Relaxed structures from a DFT study of rutile TiO2 with 1 Hf for Ti in 8 formula units; (110) film at -2% biaxial strain

They can include metastable forms, forms that only their symmetry keeps from distorting, and reference structures, such as a clean host or a free molecule. Many lattices were held, and may come from another functional. Learned potentials proposed many of the starting structures, and made any amorphous part.

A crystal, started in the rutile structure (HfTi7O16), relaxed in PBEsol while clamped as a (110) film:
{"group": "C2/m", "cell": {"a": 13.403, "b": 6.456, "c": 6.601, "beta": 119.48}, "sites": [["Hf", "2b", 0, 0.5, 0], ["O", "4g", 0, 0.1876, 0], ["O", "4h", 0, 0.3051, 0.5], ["O", "4i", 0.1221, 0, 0.8192], ["O", "4i", 0.1237, 0, 0.4296], ["O", "4i", 0.1332, 0.5, 0.9298], ["O", "4i", 0.134, 0.5, 0.3349], ["O", "8j", 0.249, 0.1964, 0.2491], ["Ti", "2c", 0, 0, 0.5], ["Ti", "4i", 0.1258, 0.5, 0.6134], ["Ti", "4i", 0.1266, 0, 0.1425], ["Ti", "4i", 0.2455, 0, 0.7631]]}

A crystal, started in the rutile structure (HfTi7O16), relaxed in r2SCAN+rVV10 while clamped as a (110) film:
{"group": "C2/m", "cell": {"a": 13.428, "b": 6.433, "c": 6.581, "beta": 119.32}, "sites": [["Hf", "2b", 0, 0.5, 0], ["O", "4g", 0, 0.1876, 0], ["O", "4h", 0, 0.305, 0.5], ["O", "4i", 0.1225, 0, 0.8197], ["O", "4i", 0.1237, 0, 0.429], ["O", "4i", 0.133, 0.5, 0.9297], ["O", "4i", 0.1337, 0.5, 0.3349], ["O", "8j", 0.249, 0.1966, 0.2492], ["Ti", "2c", 0, 0, 0.5], ["Ti", "4i", 0.1259, 0.5, 0.616], ["Ti", "4i", 0.1265, 0, 0.1392], ["Ti", "4i", 0.2456, 0, 0.7602]]}

A crystal, started in the rutile structure (HfTi7O16), relaxed in LDA while clamped as a (110) film:
{"group": "C2/m", "cell": {"a": 13.297, "b": 6.379, "c": 6.528, "beta": 119.4}, "sites": [["Hf", "2b", 0, 0.5, 0], ["O", "4g", 0, 0.1875, 0], ["O", "4h", 0, 0.3045, 0.5], ["O", "4i", 0.1224, 0, 0.8204], ["O", "4i", 0.1235, 0, 0.428], ["O", "4i", 0.1335, 0.5, 0.9296], ["O", "4i", 0.1344, 0.5, 0.3362], ["O", "8j", 0.2492, 0.197, 0.2491], ["Ti", "2c", 0, 0, 0.5], ["Ti", "4i", 0.1257, 0.5, 0.6191], ["Ti", "4i", 0.1267, 0, 0.1351], ["Ti", "4i", 0.2452, 0, 0.7551]]}
